Relaxed crystal structures

BeV2O6 (C2), relaxed in r2SCAN+rVV10:
{"group": "C2", "cell": {"a": 9.019, "b": 3.646, "c": 6.195, "beta": 95.3}, "sites": [["Be", "2a", 0, 0.25, 0], ["V", "4c", 0.2245, 0.0003, 0.6945], ["O", "4c", 0.0618, 0.0278, 0.7983], ["O", "4c", 0.2726, 0.0064, 0.3919], ["O", "4c", 0.3593, -0.0103, 0.8916]]}

ZnV2O6 (C2), relaxed in r2SCAN+rVV10:
{"group": "C2", "cell": {"a": 8.903, "b": 5.29, "c": 5.786, "beta": 89.77}, "sites": [["Zn", "2a", 0, 0.46, 0], ["V", "4c", 0.2791, 0.2854, 0.3363], ["O", "4c", 0.1646, 0.265, 0.1121], ["O", "4c", 0.4448, 0.1737, 0.256], ["O", "4c", 0.2965, 0.6008, 0.435]]}

BeV2O6 (C2), relaxed in r2SCAN+rVV10:
{"group": "C2", "cell": {"a": 8.24, "b": 5.314, "c": 5.463, "beta": 92.02}, "sites": [["Be", "2a", 0, 0.46, 0], ["V", "4c", 0.279, 0.2531, 0.3231], ["O", "4c", 0.153, 0.2853, 0.0829], ["O", "4c", 0.4528, 0.135, 0.2299], ["O", "4c", 0.312, 0.5446, 0.4694]]}

BeV2O6 (C2), relaxed in r2SCAN+rVV10:
{"group": "C2", "cell": {"a": 7.31, "b": 7.795, "c": 5.782, "beta": 102.11}, "sites": [["Be", "2a", 0, 0.222, 0], ["V", "4c", 0.1118, 0.8877, 0.7883], ["O", "2a", 0, 0.793, 0], ["O", "2b", 0, 0.8233, 0.5], ["O", "4c", 0.0893, 0.0961, 0.8238], ["O", "4c", 0.1642, 0.3343, 0.1551]]}

MgV2O6 (C2), relaxed in r2SCAN+rVV10:
{"group": "C2", "cell": {"a": 9.092, "b": 5.293, "c": 5.847, "beta": 88.94}, "sites": [["Mg", "2a", 0, 0.46, 0], ["V", "4c", 0.2762, 0.2892, 0.3387], ["O", "4c", 0.1619, 0.269, 0.123], ["O", "4c", 0.4368, 0.175, 0.2537], ["O", "4c", 0.2955, 0.6075, 0.4298]]}

BeV2O6 (C2/c), relaxed in r2SCAN+rVV10:
{"group": "I2/a", "cell": {"a": 8.404, "b": 5.198, "c": 10.816, "beta": 89.6}, "sites": [["Be", "4e", 0.25, 0.9481, 0], ["V", "8f", 0.0234, 0.2605, 0.1621], ["O", "8f", 0.9526, 0.0857, 0.2899], ["O", "8f", 0.1937, 0.1339, 0.1131], ["O", "8f", 0.8911, 0.2354, 0.0506]]}

BeV2O6 (I-42d), relaxed in r2SCAN+rVV10:
{"group": "I-42d", "cell": {"a": 4.996, "c": 23.273}, "sites": [["Be", "4a", 0, 0, 0], ["V", "8c", 0, 0, 0.3289], ["O", "8d", 0.625, 0.25, 0.125], ["O", "16e", 0.2468, 0.1072, 0.0393]]}
